Relaxed structures from a DFT study of S at the coincidence interface of Cu(111) with Ti-terminated TiN(111)

They can include metastable forms and reference structures, such as a clean host or a free molecule. Learned potentials proposed many of the starting structures, and made any amorphous part.

A slab (Cu83N27STi36, net moment 5.6 μB), relaxed in r2SCAN with the first 30 atoms held:
147
Lattice="7.5849 4.3791 0 -7.5849 4.3791 0 0 0 34.93" pbc="T T F"
N -1.696 2.94 12.618
N 3.361 2.94 12.618
N 0.833 7.319 12.618
N 0.833 1.48 12.66
N -4.224 4.399 12.66
N 0.833 4.399 12.66
N 5.889 4.399 12.66
N -1.696 5.859 12.66
N 3.361 5.859 12.66
Ti -2.523 1.507 13.802
Ti 2.534 1.507 13.802
Ti -0.041 2.94 13.802
Ti 5.015 2.94 13.802
Ti -2.523 4.372 13.802
Ti 2.534 4.372 13.802
Ti 0.006 5.886 13.802
Ti 2.487 7.319 13.802
Ti 0.006 8.751 13.802
Cu -1.696 2.94 16.009
Cu 3.361 2.94 16.009
Cu 0.833 7.319 16.009
Cu -0.502 0.866 16.082
Cu -4.089 2.943 16.082
Cu 0.968 2.943 16.082
Cu -5.553 5.011 16.082
Cu -0.496 5.011 16.082
Cu 4.561 5.011 16.082
Cu -3.03 5.244 16.082
Cu 2.026 5.245 16.082
Cu -1.56 7.322 16.082
Ti -0.01 0.02 6.502
Ti -2.538 1.48 6.502
Ti 2.519 1.48 6.502
Ti -5.067 2.939 6.502
Ti -0.01 2.939 6.502
Ti 5.047 2.939 6.502
Ti -2.538 4.399 6.502
Ti 2.519 4.399 6.502
Ti -0.01 5.859 6.502
N -0.853 1.48 7.655
N -3.381 2.939 7.655
N 1.676 2.939 7.655
N -5.909 4.399 7.655
N -0.853 4.399 7.655
N 4.204 4.399 7.655
N -3.381 5.859 7.655
N 1.676 5.859 7.655
N -0.852 7.318 7.655
Ti 0.833 1.48 8.877
Ti -1.695 2.939 8.881
Ti 3.361 2.939 8.881
Ti -4.224 4.399 8.877
Ti 0.833 4.399 8.877
Ti 5.89 4.399 8.877
Ti -1.695 5.859 8.877
Ti 3.361 5.859 8.877
Ti 0.833 7.318 8.881
N -0.01 0.019 10.149
N -2.538 1.48 10.149
N 2.519 1.48 10.149
N -5.067 2.939 10.15
N -0.011 2.94 10.149
N 5.046 2.939 10.149
N -2.538 4.399 10.15
N 2.519 4.399 10.15
N -0.01 5.859 10.149
Ti -0.851 1.476 11.424
Ti -3.386 2.94 11.424
Ti 1.67 2.939 11.424
Ti -5.907 4.404 11.424
Ti -0.85 4.404 11.424
Ti 4.206 4.404 11.424
Ti -3.379 5.855 11.424
Ti 1.678 5.855 11.424
Ti -0.858 7.319 11.424
Cu -2.937 2.189 18.155
Cu -0.422 2.239 18.154
Cu 2.12 2.188 18.154
Cu -6.78 4.389 18.153
Cu -4.224 4.399 18.158
Cu -1.725 4.392 18.153
Cu 0.834 4.401 18.16
Cu 3.334 4.392 18.154
Cu 5.891 4.399 18.159
Cu -2.95 6.618 18.155
Cu -0.41 6.567 18.154
Cu 2.107 6.618 18.154
Cu -1.689 1.48 20.222
Cu 0.834 1.476 20.213
Cu -5.49 3.672 20.222
Cu -2.962 3.666 20.223
Cu -0.434 3.674 20.22
Cu 2.095 3.666 20.221
Cu 4.624 3.674 20.222
Cu -4.218 5.858 20.222
Cu -1.695 5.857 20.216
Cu 0.839 5.86 20.224
Cu 3.363 5.858 20.215
Cu -0.433 8.043 20.223
Cu -0.427 0.749 22.288
Cu -4.22 2.939 22.282
Cu -1.692 2.938 22.286
Cu 0.835 2.937 22.277
Cu 3.364 2.938 22.285
Cu -5.485 5.128 22.288
Cu -2.955 5.13 22.287
Cu -0.429 5.132 22.286
Cu 2.101 5.131 22.286
Cu 4.628 5.13 22.286
Cu -1.693 7.319 22.282
Cu 0.836 7.324 22.291
Cu -0.426 2.208 24.349
Cu 2.102 2.207 24.348
Cu -1.691 4.395 24.348
Cu 0.837 4.4 24.34
Cu 3.366 4.397 24.349
Cu -2.962 2.207 24.352
Cu -6.748 4.407 24.365
Cu -4.215 4.396 24.353
Cu 5.888 4.396 24.353
Cu -2.947 6.584 24.352
Cu -0.428 6.597 24.351
Cu 2.102 6.599 24.352
Cu -1.697 1.476 26.398
Cu 0.84 1.506 26.419
Cu -5.48 3.685 26.418
Cu -2.94 3.654 26.416
Cu -0.419 3.673 26.393
Cu 2.097 3.674 26.388
Cu 4.617 3.653 26.416
Cu -1.677 5.848 26.409
Cu 3.354 5.847 26.407
Cu -4.21 5.854 26.4
Cu 0.837 5.865 26.396
Cu -0.429 8.066 26.416
Cu -2.95 5.119 28.435
Cu -0.431 5.139 28.449
Cu 2.104 5.136 28.445
Cu 4.626 5.119 28.432
Cu 0.838 7.301 28.436
Cu -0.439 0.721 28.481
Cu -4.209 2.932 28.454
Cu -1.677 2.933 28.463
Cu 3.351 2.931 28.462
Cu -5.469 5.098 28.485
Cu -1.7 7.312 28.454
S 0.841 2.75 28.754
